Relaxed surfaces of Rb3CsV4F12 (P63/mmc)

Miller indices refer to the conventional cell with roughly a = 6.0 Å, c = 20.6 Å. A slab's termination, or an adsorbate's site, needn't be the most stable one. Unless it was free, the lattice is the bulk crystal's, which may come from another functional.

A (10-11) slab (6 Cs, 72 F, 18 Rb and 24 V atoms), relaxed in r2SCAN+U with the first 48 atoms held:
120
Lattice="6.0811 0 0 3.0405 21.1031 0 0 0 32.0554" pbc="T T F"
Rb 6.081 10.71 13.29
F 3.041 10.468 13.393
F 1.52 7.923 13.478
F 4.561 7.923 13.478
Rb 3.041 18.475 13.478
F 6.081 18.475 13.478
F 6.081 5.378 13.562
Rb 3.041 5.136 13.666
Rb 6.081 15.468 14.516
V 3.041 8.757 14.599
F 3.041 15.63 14.724
Cs 6.081 2.319 14.753
F 4.422 12.85 14.83
F 7.74 12.85 14.83
F 3.041 2.279 14.908
F 4.7 20.602 15.015
F 7.462 20.602 15.015
V 3.041 11.349 15.267
V 6.081 19.09 15.449
F 1.659 9.871 15.71
F 4.422 9.871 15.71
V 3.041 13.954 15.938
F 3.041 7.266 16.028
Rb 6.081 7.266 16.028
F 4.561 17.818 16.028
F 7.601 17.818 16.028
V 3.041 0.578 16.117
F 1.659 4.661 16.346
F 4.422 4.661 16.346
V 3.041 16.545 16.606
V 3.041 3.183 16.788
F 4.422 15.033 17.04
F 7.74 15.033 17.04
F 3.041 12.253 17.147
F 1.659 1.682 17.225
F 4.422 1.682 17.225
Cs 6.081 12.213 17.303
F 6.081 20.005 17.332
V 3.041 5.775 17.456
Rb 3.041 20.167 17.54
Rb 3.041 9.396 18.389
F 6.081 9.154 18.493
F 1.52 6.609 18.578
F 4.561 6.609 18.578
F 3.041 17.16 18.578
Rb 6.081 17.16 18.578
F 3.041 4.064 18.662
Rb 6.081 3.822 18.766
F 6.2 11.669 8.259
Rb 2.994 11.956 8.39
F 3.026 19.422 8.596
F 1.914 9.351 8.689
Rb 6.051 19.913 8.674
Cs 3.026 3.766 9.63
V 6.364 10.045 9.554
F 4.61 14.182 9.593
F 7.406 14.195 9.634
Rb 2.982 16.845 9.556
F 6.034 17.067 9.583
F 6.07 3.633 9.77
F 1.4 0.779 9.919
F 4.633 0.776 9.925
V 6.015 12.703 10.049
F 4.733 11.095 10.436
V 3.02 20.39 10.377
F 7.423 11.346 10.707
V 6.002 15.3 10.699
V 6.061 1.909 10.933
Rb 3.088 8.511 11.038
F 6.163 8.655 11.025
F 7.579 19.146 11.048
F 4.566 19.185 11.056
F 1.443 5.975 11.304
F 4.663 6.001 11.279
V 6.053 17.858 11.526
V 6.078 4.528 11.646
F 5.969 13.617 11.92
F 7.4 16.298 11.876
F 4.641 16.35 11.873
F 1.38 3.013 12.041
F 4.674 3.031 12.041
F 6.058 0.296 12.225
Cs 2.975 13.598 12.195
Rb 3.026 0.433 12.446
V 6.094 7.082 12.36
Rb 3.022 14.124 19.634
V 6.094 7.448 19.695
Cs 2.982 1.007 19.835
F 6.058 14.258 19.76
F 4.664 11.465 19.969
F 7.473 11.484 19.968
F 5.977 0.973 20.092
F 4.356 19.334 20.149
F 7.696 19.289 20.148
V 6.079 9.984 20.402
V 3.014 17.769 20.573
F 1.445 8.547 20.751
F 4.664 8.521 20.776
F 6.164 5.885 21.035
Rb 3.083 6.076 21.037
V 6.061 12.588 21.036
F 4.637 16.587 21.096
F 7.502 16.553 21.08
F 1.352 3.211 21.349
V 2.967 20.378 21.296
F 4.734 3.454 21.613
V 6.059 15.198 21.559
V 6.021 1.853 21.982
F 4.675 13.739 22.023
F 7.44 13.74 22.028
F 6.07 10.917 22.256
F 1.341 0.361 22.372
F 4.603 0.375 22.411
F 2.994 18.678 22.445
Rb 6.022 18.978 22.398
V 6.364 4.502 22.505
Cs 3.026 10.946 22.463
F 1.913 5.187 23.377
Rb 3.002 2.614 23.666
F 6.203 2.862 23.786

A (10-10) slab (6 Cs, 72 F, 18 Rb and 24 V atoms), relaxed in r2SCAN+U with the first 48 atoms held:
120
Lattice="6.0811 0 0 0 20.4354 0 0 0 32.179" pbc="T T F"
F 0 15.327 13.296
F 0 0 13.456
Rb 3.041 0 13.456
Cs 3.041 5.109 13.456
F 0 10.218 13.456
Rb 3.041 10.218 13.456
Cs 3.041 15.327 13.456
F 0 5.109 13.617
F 1.381 2.443 14.414
F 4.7 2.443 14.414
F 1.381 7.774 14.414
F 4.7 7.774 14.414
V 0 1.088 15.212
V 0 3.764 15.212
V 0 6.454 15.212
V 0 9.13 15.212
Rb 0 12.87 15.212
Rb 0 17.783 15.212
F 3.041 12.661 15.372
F 3.041 17.992 15.372
F 1.381 5.109 16.009
F 4.7 5.109 16.009
F 1.52 0 16.09
F 4.561 0 16.09
F 1.52 10.218 16.09
F 4.561 10.218 16.09
F 1.659 15.327 16.17
F 4.422 15.327 16.17
F 0 2.443 16.807
F 0 7.774 16.807
Rb 3.041 2.652 16.967
Rb 3.041 7.566 16.967
V 3.041 11.305 16.967
V 3.041 13.982 16.967
V 3.041 16.672 16.967
V 3.041 19.348 16.967
F 1.659 12.661 17.765
F 4.422 12.661 17.765
F 1.659 17.992 17.765
F 4.422 17.992 17.765
F 3.041 15.327 18.562
Rb 0 0 18.723
F 3.041 0 18.723
Cs 0 5.109 18.723
Rb 0 10.218 18.723
F 3.041 10.218 18.723
Cs 0 15.327 18.723
F 3.041 5.109 18.883
Cs 0 4.985 8.134
F 3.041 5.156 8.294
Rb 0 10.111 8.449
F 3.041 10.607 8.49
F 1.615 7.892 9.146
F 4.466 7.892 9.146
F 1.657 2.482 9.254
F 4.424 2.482 9.254
V 3.041 6.551 9.843
V 3.041 3.855 9.91
V 3.041 9.214 9.963
V 3.041 1.188 10.079
F 0 12.628 10.097
Rb 3.041 12.824 10.127
F 0 18.001 10.11
Rb 3.041 17.721 10.226
F 1.64 5.209 10.648
F 4.441 5.209 10.648
F 1.509 10.223 10.929
F 4.572 10.223 10.929
F 1.406 15.344 10.879
F 4.675 15.344 10.879
F 1.606 20.414 10.876
F 4.475 20.414 10.876
F 3.041 7.779 11.502
F 3.041 2.566 11.57
Rb 0 2.672 11.681
Rb 0 7.559 11.688
V 0 11.34 11.748
V 0 14.013 11.657
V 0 16.665 11.674
V 0 19.369 11.676
F 1.383 12.716 12.505
F 4.698 12.716 12.505
F 1.376 17.995 12.488
F 4.705 17.995 12.488
F 1.657 2.498 19.674
F 4.424 2.498 19.674
F 1.665 7.778 19.691
F 4.416 7.778 19.691
V 3.041 1.122 20.431
V 3.041 3.795 20.522
V 3.041 6.447 20.505
V 3.041 9.151 20.503
Rb 3.041 12.89 20.498
Rb 3.041 17.776 20.491
F 0 12.784 20.609
F 0 17.996 20.678
F 1.531 0.005 21.25
F 4.55 0.005 21.25
F 1.635 5.127 21.3
F 4.446 5.127 21.3
F 1.435 10.196 21.303
F 4.646 10.196 21.303
F 1.4 15.427 21.531
F 4.681 15.427 21.531
Rb 0 7.504 21.953
F 3.041 2.41 22.082
Rb 0 2.606 22.052
F 3.041 7.783 22.069
V 0 11.406 22.1
V 0 19.432 22.216
V 0 14.073 22.269
V 0 16.769 22.336
F 1.384 12.7 22.925
F 4.697 12.7 22.925
F 1.425 18.109 23.033
F 4.656 18.109 23.033
F 0 0.389 23.689
Rb 3.041 20.329 23.73
F 0 15.374 23.885
Cs 3.041 15.203 24.045

A (11-26) slab (10 Cs, 120 F, 30 Rb and 40 V atoms), relaxed in r2SCAN+U with the first 72 atoms held:
200
Lattice="10.5327 0 0 0 27.3938 0 0 0 27.6174" pbc="T T F"
V 3.511 6.811 12.002
V 1.755 20.508 12.002
F 4.308 4.88 12.129
F 3.35 11.47 12.085
F 0.958 18.577 12.129
F 1.916 25.167 12.085
Rb 8.777 11.626 12.224
Rb 7.022 25.322 12.224
F 9.575 4.694 12.337
F 6.224 18.391 12.337
V 8.777 2.79 12.488
V 7.022 16.487 12.488
F 7.98 0.866 12.623
F 7.819 14.563 12.623
Rb 0 7.622 12.726
F 5.266 7.622 12.726
F 0 21.319 12.726
Rb 5.266 21.319 12.726
F 2.713 0.681 12.83
F 2.553 14.378 12.83
V 1.755 12.455 12.965
V 3.511 26.152 12.965
F 0.958 10.55 13.116
F 4.308 24.247 13.116
Rb 1.755 3.619 13.228
Rb 3.511 17.316 13.228
F 6.224 10.365 13.323
F 9.575 24.062 13.323
F 7.182 3.775 13.367
F 8.617 17.471 13.367
V 7.022 8.434 13.451
V 8.777 22.13 13.451
F 2.633 6.61 13.86
F 7.9 6.61 13.86
F 0.16 13.458 13.86
Cs 5.266 13.458 13.86
F 2.633 20.307 13.86
F 7.9 20.307 13.86
Cs 0 27.155 13.86
F 5.106 27.155 13.86
V 8.777 4.786 14.27
V 7.022 18.483 14.27
F 9.575 2.855 14.398
F 8.617 9.445 14.354
F 6.224 16.552 14.398
F 7.182 23.142 14.354
Rb 3.511 9.601 14.493
Rb 1.755 23.298 14.493
F 4.308 2.67 14.605
F 0.958 16.366 14.605
V 3.511 0.765 14.756
V 1.755 14.462 14.756
F 2.553 12.538 14.891
F 2.713 26.235 14.891
F 0 5.597 14.995
Rb 5.266 5.597 14.995
Rb 0 19.294 14.995
F 5.266 19.294 14.995
F 7.819 12.353 15.098
F 7.98 26.05 15.098
V 7.022 10.43 15.233
V 8.777 24.127 15.233
F 6.224 8.525 15.384
F 9.575 22.222 15.384
Rb 7.022 1.594 15.497
Rb 8.777 15.291 15.497
F 1.916 1.75 15.636
F 0.958 8.34 15.592
F 3.35 15.447 15.636
F 4.308 22.037 15.592
V 1.755 6.409 15.719
V 3.511 20.106 15.719
F 3.69 0.765 8.174
F 1.577 14.462 8.174
F 2.705 4.556 8.278
F 5.386 11.502 8.292
F 2.562 18.253 8.278
F 10.413 25.199 8.292
V 3.556 2.666 8.434
V 1.71 16.363 8.434
Rb 0.111 12.041 8.553
Rb 5.156 25.738 8.553
F 9.657 0.576 8.836
F 6.142 14.272 8.836
Rb 1.799 7.749 8.99
V 6.969 12.357 8.992
Rb 3.467 21.446 8.99
V 8.83 26.054 8.992
F 7.077 7.848 9.077
F 8.722 21.545 9.077
F 5.034 3.759 9.237
F 0.233 17.456 9.237
F 2.437 10.496 9.288
F 8.039 10.633 9.317
F 2.829 24.193 9.288
F 7.76 24.33 9.317
Cs 10.412 4.087 9.443
Cs 5.387 17.784 9.443
F 9.731 6.924 9.72
V 8.724 8.686 9.736
F 6.068 20.621 9.72
V 7.075 22.383 9.736
Rb 3.663 13.187 9.781
F 8.618 13.441 9.799
Rb 1.603 26.883 9.781
F 7.181 27.138 9.799
F 4.236 6.721 10.062
F 1.031 20.418 10.062
F 2.701 2.839 10.244
V 3.509 4.789 10.18
F 2.566 16.536 10.244
V 1.758 18.486 10.18
Rb 5.256 9.568 10.277
Rb 0.01 23.265 10.277
F 0.003 9.599 10.38
F 5.264 23.296 10.38
F 7.995 2.774 10.571
F 7.804 16.471 10.571
V 8.74 0.813 10.662
V 7.059 14.51 10.662
Rb 6.969 5.765 10.856
F 6.364 12.577 10.929
Rb 8.831 19.462 10.856
F 9.435 26.274 10.929
F 1.92 5.763 11.098
F 0.956 12.401 11.056
F 3.346 19.46 11.098
F 4.31 26.098 11.056
V 1.732 10.435 11.178
V 3.534 24.132 11.178
F 10.35 1.816 11.55
F 5.449 15.513 11.55
F 2.6 8.613 11.609
F 2.666 22.31 11.609
Cs 5.291 1.89 11.691
F 8.027 8.674 11.658
Cs 10.508 15.587 11.691
F 7.772 22.371 11.658
F 2.647 4.598 16.047
F 2.619 18.295 16.047
F 7.796 4.53 16.068
Cs 10.525 11.357 16.113
F 8.004 18.227 16.068
Cs 5.274 25.054 16.113
F 5.437 11.412 16.193
F 10.362 25.109 16.193
V 3.507 2.782 16.57
F 3.356 7.432 16.61
V 1.76 16.479 16.57
F 1.91 21.129 16.61
F 4.28 0.814 16.661
F 0.987 14.511 16.661
Rb 8.856 7.477 16.89
Rb 6.943 21.174 16.89
F 9.53 0.703 17
F 6.269 14.4 17
V 7.036 12.414 17.06
V 8.763 26.111 17.06
Rb 10.515 3.673 17.186
F 7.794 10.481 17.151
Rb 5.284 17.37 17.186
F 8.005 24.178 17.151
F 5.212 3.73 17.31
F 0.055 17.427 17.31
V 1.764 8.385 17.543
F 2.579 10.328 17.528
V 3.502 22.082 17.543
F 2.687 24.025 17.528
F 1.012 6.462 17.643
F 4.254 20.159 17.643
F 8.693 13.392 17.815
F 7.106 27.089 17.815
Rb 3.43 13.586 17.881
Rb 1.836 27.283 17.881
V 7.037 4.567 17.971
V 8.762 18.264 17.971
F 6.046 6.311 18.072
F 9.753 20.008 18.072
F 2.432 2.804 18.295
Cs 5.388 9.093 18.299
F 2.835 16.501 18.295
Cs 10.411 22.79 18.299
F 7.881 2.668 18.389
F 7.918 16.365 18.389
F 0.281 9.404 18.537
F 4.985 23.101 18.537
F 8.737 5.35 18.597
F 7.062 19.047 18.597
V 8.467 0.824 18.695
V 7.332 14.52 18.695
Rb 3.411 5.402 18.763
Rb 1.856 19.099 18.763
F 6.362 12.735 18.994
F 9.437 26.432 18.994
F 2.598 8.475 19.438
V 1.843 10.392 19.412
F 2.669 22.172 19.438
V 3.423 24.089 19.412
F 2.322 12.131 19.961
F 2.945 25.828 19.961

A (20-25) slab (10 Cs, 120 F, 30 Rb and 40 V atoms), relaxed in r2SCAN+U with the first 116 atoms held:
200
Lattice="6.0811 0 0 3.0405 48.6188 0 0 0 31.254" pbc="T T F"
Cs 3.041 32.915 12.55
V 3.041 7 12.559
F 1.659 8.562 12.617
F 4.422 8.562 12.617
F 3.041 29.637 12.717
Rb 6.081 29.899 12.695
F 3.041 17.418 12.816
V 3.041 1.02 12.883
V 3.041 40.026 12.954
F 4.422 41.597 13.018
F 7.74 41.597 13.018
Rb 6.081 11.146 13.142
Rb 3.041 14.327 13.103
F 6.081 14.327 13.103
Rb 6.081 17.507 13.064
F 4.561 38.636 13.103
F 7.601 38.636 13.103
F 4.7 35.675 13.188
F 7.462 35.675 13.188
V 3.041 27.633 13.323
V 6.081 37.246 13.252
F 3.041 11.235 13.39
Rb 3.041 47.373 13.511
F 6.081 47.635 13.489
F 1.659 20.091 13.589
F 4.422 20.091 13.589
V 3.041 21.653 13.647
F 1.659 23.195 13.692
F 4.422 23.195 13.692
Cs 6.081 44.357 13.656
F 3.041 44.27 13.791
V 3.041 9.261 14.016
F 1.52 1.459 14.21
F 4.561 1.459 14.21
F 3.041 25.768 14.21
Rb 6.081 25.768 14.21
V 3.041 42.275 14.404
F 3.041 7.266 14.628
F 4.422 28.341 14.728
F 7.74 28.341 14.728
Cs 6.081 7.18 14.763
V 3.041 29.883 14.773
F 4.422 31.446 14.831
F 7.74 31.446 14.831
F 6.081 3.901 14.93
Rb 3.041 4.164 14.908
F 3.041 40.302 15.029
V 3.041 23.903 15.097
V 6.081 14.29 15.168
F 1.381 15.862 15.232
F 4.7 15.862 15.232
F 1.52 12.9 15.317
F 4.561 12.9 15.317
Rb 3.041 37.21 15.317
F 6.081 37.21 15.317
Rb 6.081 40.39 15.277
F 1.659 9.939 15.401
F 4.422 9.939 15.401
Rb 6.081 34.03 15.356
V 6.081 1.898 15.537
V 3.041 11.511 15.465
F 3.041 34.118 15.604
Rb 6.081 21.637 15.725
F 3.041 21.9 15.703
F 4.422 42.974 15.803
F 7.74 42.974 15.803
Cs 3.041 18.621 15.87
V 3.041 44.537 15.861
F 4.422 46.079 15.905
F 7.74 46.079 15.905
F 6.081 18.534 16.005
V 3.041 32.144 16.23
Rb 3.041 0.033 16.423
F 6.081 0.033 16.423
F 4.561 24.342 16.423
F 7.601 24.342 16.423
V 6.081 16.54 16.617
F 3.041 30.15 16.842
F 1.381 2.606 16.941
F 4.7 2.606 16.941
V 6.081 4.147 16.986
F 1.381 5.71 17.044
F 4.7 5.71 17.044
Cs 6.081 30.063 16.977
F 6.081 26.785 17.144
Rb 3.041 27.047 17.122
F 6.081 14.566 17.243
V 3.041 46.787 17.31
V 6.081 37.173 17.381
F 4.7 38.745 17.445
F 7.462 38.745 17.445
F 3.041 11.474 17.53
Rb 6.081 11.474 17.53
Rb 3.041 14.654 17.491
F 4.561 35.784 17.53
F 7.601 35.784 17.53
Rb 3.041 8.294 17.57
F 4.422 32.822 17.615
F 7.74 32.822 17.615
V 3.041 34.394 17.679
F 6.081 8.382 17.818
V 6.081 24.781 17.75
Rb 6.081 44.521 17.938
F 3.041 44.783 17.916
F 1.381 17.239 18.016
F 4.7 17.239 18.016
V 6.081 18.801 18.074
F 1.381 20.343 18.119
F 4.7 20.343 18.119
Cs 3.041 41.505 18.084
F 6.081 41.418 18.218
V 6.081 6.409 18.443
Rb 3.041 22.916 18.637
F 6.081 22.916 18.637
F 4.561 47.225 18.637
F 7.601 47.225 18.637
F 4.284 11.671 8.286
F 3.081 16.788 8.748
Rb 3.009 14.055 8.888
F 5.98 14.033 8.97
Rb 6.073 17.173 8.987
V 5.807 11.975 9.492
F 6.005 10.051 10.042
F 1.086 4.417 10.1
Cs 2.954 10.101 10.314
F 2.883 6.742 10.511
Rb 6.066 7.101 10.605
F 4.431 34.54 10.562
V 3.056 17.076 10.749
F 1.282 12.607 10.821
F 1.623 18.624 10.829
F 4.465 18.642 10.835
F 1.54 15.646 10.931
F 4.677 12.736 11.028
V 6.087 14.262 11.037
F 4.61 15.707 10.994
F 3.047 39.745 10.952
F 6.079 45.528 10.99
V 2.722 4.733 11.137
Rb 3.072 36.983 11.117
F 6.062 36.95 11.191
Rb 6.082 40.181 11.152
V 6.082 47.349 11.425
F 1.676 0.227 11.549
F 4.396 0.249 11.533
Cs 6.084 21.582 11.497
F 3.041 21.367 11.59
V 5.937 34.913 11.77
Rb 6.021 2.816 12.014
F 2.944 2.914 12.054
V 3.04 19.378 12.158
F 7.582 27.233 12.18
F 4.354 5.408 12.336
F 6.142 32.98 12.31
F 1.646 5.506 12.679
V 6.087 39.423 18.854
F 6.081 4.392 19.041
F 4.713 25.56 19.084
F 7.44 25.555 19.094
Rb 6.079 1.247 19.22
V 6.075 27.063 19.211
V 5.924 21.088 19.526
F 6.084 37.471 19.451
Rb 3.045 37.72 19.497
F 3.075 1.167 19.568
Cs 3.039 4.635 19.58
V 3.034 11.531 19.64
F 4.44 13.071 19.602
F 6.043 28.884 19.627
F 4.612 10.17 19.742
F 1.369 7.208 19.76
F 4.708 7.195 19.758
V 6.069 8.739 19.805
F 1.405 10.225 19.795
F 1.761 13.216 19.79
Rb 3.111 18.737 20.028
V 6.065 47.699 19.971
F 6.08 19.068 20.126
F 4.682 40.124 20.229
F 4.69 43.166 20.16
Cs 6.175 15.783 20.306
F 7.494 40.123 20.255
V 6.086 41.659 20.305
F 7.389 43.288 20.469
F 3.108 15.835 20.557
F 4.343 21.426 20.623
F 5.972 45.786 20.708
Rb 2.977 45.962 20.854
V 3.311 13.913 21.1
F 4.698 48.429 21.332
F 7.404 48.369 21.385
V 3.036 1.294 21.602
F 3.144 11.911 21.676
Rb 6.109 11.927 21.716
V 5.774 43.994 21.667
F 3.028 3.115 22.062
Rb 3.04 41.823 22.177
F 4.84 14.239 22.302
F 5.934 42.034 22.34
F 4.149 44.357 22.717

A (11-24) slab (10 Cs, 120 F, 30 Rb and 40 V atoms), relaxed in r2SCAN+U with the first 64 atoms held:
200
Lattice="10.5327 0 0 0 23.7807 0 0 0 29.3812" pbc="T T F"
V 1.755 7.35 12.728
V 8.777 19.24 12.728
V 3.511 1.626 12.859
V 7.022 13.516 12.859
F 0.958 5.509 13.239
F 9.575 17.399 13.239
Rb 0 2.56 13.416
F 5.266 2.56 13.416
F 0.16 8.505 13.416
Cs 5.266 8.505 13.416
F 6.224 11.645 13.353
Rb 0 14.451 13.416
F 5.266 14.451 13.416
Cs 5.266 20.396 13.416
F 10.372 20.396 13.416
F 4.308 23.535 13.353
F 6.224 5.366 13.478
F 4.308 17.257 13.478
F 0.958 11.502 13.592
F 9.575 23.393 13.592
V 7.022 3.495 13.972
V 3.511 15.385 13.972
V 1.755 9.661 14.103
V 8.777 21.552 14.103
F 2.553 7.799 14.603
F 7.98 19.689 14.603
F 2.633 1.783 14.722
F 7.9 1.783 14.722
F 8.617 4.66 14.665
Rb 8.777 10.617 14.672
F 2.633 13.673 14.722
F 7.9 13.673 14.722
F 1.916 16.55 14.665
Rb 1.755 22.507 14.672
Rb 3.511 4.839 14.772
F 7.819 7.657 14.841
F 3.35 10.796 14.779
Rb 7.022 16.73 14.772
F 2.713 19.547 14.841
F 7.182 22.686 14.779
V 7.022 5.795 15.341
V 3.511 17.685 15.341
V 8.777 0.071 15.472
V 1.755 11.961 15.472
F 6.224 3.954 15.852
F 4.308 15.844 15.852
F 0 1.005 16.028
Rb 5.266 1.005 16.028
Cs 0 6.95 16.028
F 5.427 6.95 16.028
F 0.958 10.09 15.966
F 0 12.896 16.028
Rb 5.266 12.896 16.028
Cs 0 18.841 16.028
F 5.106 18.841 16.028
F 9.575 21.98 15.966
F 0.958 3.811 16.091
F 9.575 15.702 16.091
F 6.224 9.947 16.205
F 4.308 21.838 16.205
V 1.755 1.94 16.585
V 8.777 13.83 16.585
V 7.022 8.106 16.716
V 3.511 19.997 16.716
F 10.507 11.867 8.206
F 0.026 23.757 8.206
Cs 5.206 11.68 8.297
Cs 5.327 23.571 8.297
F 5.163 5.666 8.448
F 6.066 8.43 8.353
F 5.369 17.557 8.448
F 4.467 20.32 8.353
F 9.644 2.743 8.454
Rb 10.401 5.534 8.53
F 0.889 14.634 8.454
Rb 0.131 17.425 8.53
V 8.894 0.789 8.799
V 1.639 12.68 8.799
V 6.831 6.551 8.876
V 3.702 18.441 8.876
F 2.58 10.911 9.107
F 7.952 22.801 9.107
F 8.568 7.671 9.373
F 1.965 19.562 9.373
F 7.168 1.849 9.462
F 2.285 4.589 9.491
F 3.365 13.74 9.462
F 8.247 16.479 9.491
Rb 1.592 1.827 9.594
F 7.817 4.894 9.581
Rb 3.61 7.795 9.644
F 7.763 10.871 9.59
Rb 8.941 13.717 9.594
F 2.716 16.784 9.581
Rb 6.923 19.685 9.644
F 2.77 22.762 9.59
V 7.077 8.955 10.071
V 3.456 20.846 10.071
V 8.652 3.11 10.237
V 1.881 15.001 10.237
Cs 0.042 10.086 10.589
Cs 10.49 21.976 10.589
F 9.45 1.248 10.729
F 1.083 13.138 10.729
Rb 5.135 4.12 10.763
F 0.946 6.919 10.838
F 6.326 7.155 10.756
F 5.459 10.083 10.784
Rb 5.397 16.01 10.763
F 9.587 18.809 10.838
F 4.206 19.045 10.756
F 5.074 21.974 10.784
F 4.293 1.201 10.945
F 10.351 4.113 10.947
F 6.239 13.092 10.945
F 0.182 16.003 10.947
V 1.671 4.994 11.363
V 8.862 16.884 11.363
V 7.039 11.246 11.488
V 3.494 23.136 11.488
F 7.891 9.407 11.94
F 2.641 21.297 11.94
F 3.313 6.178 11.999
F 7.22 18.068 11.999
Rb 7.034 0.281 12.055
F 7.776 3.247 12.088
Rb 3.498 12.172 12.055
F 2.757 15.137 12.088
F 1.899 0.483 12.171
F 2.577 3.318 12.159
Rb 8.763 6.415 12.209
F 2.549 9.207 12.219
F 8.634 12.373 12.171
F 7.956 15.209 12.159
Rb 1.77 18.306 12.209
F 7.984 21.097 12.219
F 2.64 0.21 17.22
F 7.808 6.228 17.228
F 7.892 12.1 17.22
F 2.725 18.118 17.228
F 7.867 0.283 17.329
F 3.328 3.108 17.325
Rb 8.858 3.253 17.299
Rb 3.608 9.14 17.294
F 2.665 12.173 17.329
F 7.205 14.998 17.325
Rb 1.675 15.143 17.299
Rb 6.925 21.03 17.294
F 8.625 9.216 17.396
F 1.908 21.107 17.396
F 2.47 6.082 17.554
F 8.062 17.972 17.554
V 1.692 4.205 18.02
V 8.841 16.095 18.02
V 7.042 10.437 18.111
V 3.491 22.328 18.111
F 0.955 2.31 18.458
Rb 10.498 11.355 18.5
F 9.578 14.201 18.458
Rb 0.035 23.246 18.5
F 6.268 8.512 18.582
F 5.312 11.545 18.561
F 4.265 20.402 18.582
F 5.221 23.436 18.561
F 0.107 5.4 18.707
Cs 5.193 5.426 18.665
Cs 5.339 17.317 18.665
F 10.426 17.29 18.707
F 6.36 2.536 18.794
F 4.173 14.427 18.794
F 0.951 8.445 18.93
F 9.582 20.336 18.93
V 6.987 0.54 19.211
V 3.545 12.43 19.211
V 1.708 6.507 19.451
V 8.825 18.397 19.451
F 2.525 4.64 19.85
Rb 8.747 7.343 19.801
F 2.664 10.651 19.826
F 8.087 10.861 19.785
F 8.008 16.531 19.85
Rb 1.785 19.233 19.801
F 7.869 22.541 19.826
F 2.446 22.751 19.785
Rb 3.482 1.55 19.88
F 8.638 1.618 19.858
Rb 7.05 13.441 19.88
F 1.895 13.509 19.858
F 3.373 7.644 19.967
F 7.16 19.535 19.967
V 7.296 2.951 20.543
V 3.236 14.841 20.543
F 7.47 4.866 20.566
V 2.003 8.937 20.562
F 3.063 16.756 20.566
V 8.529 20.827 20.562
F 6.28 1.25 21.037
F 4.253 13.141 21.037
F 1.001 7.305 21.247
F 9.532 19.196 21.247
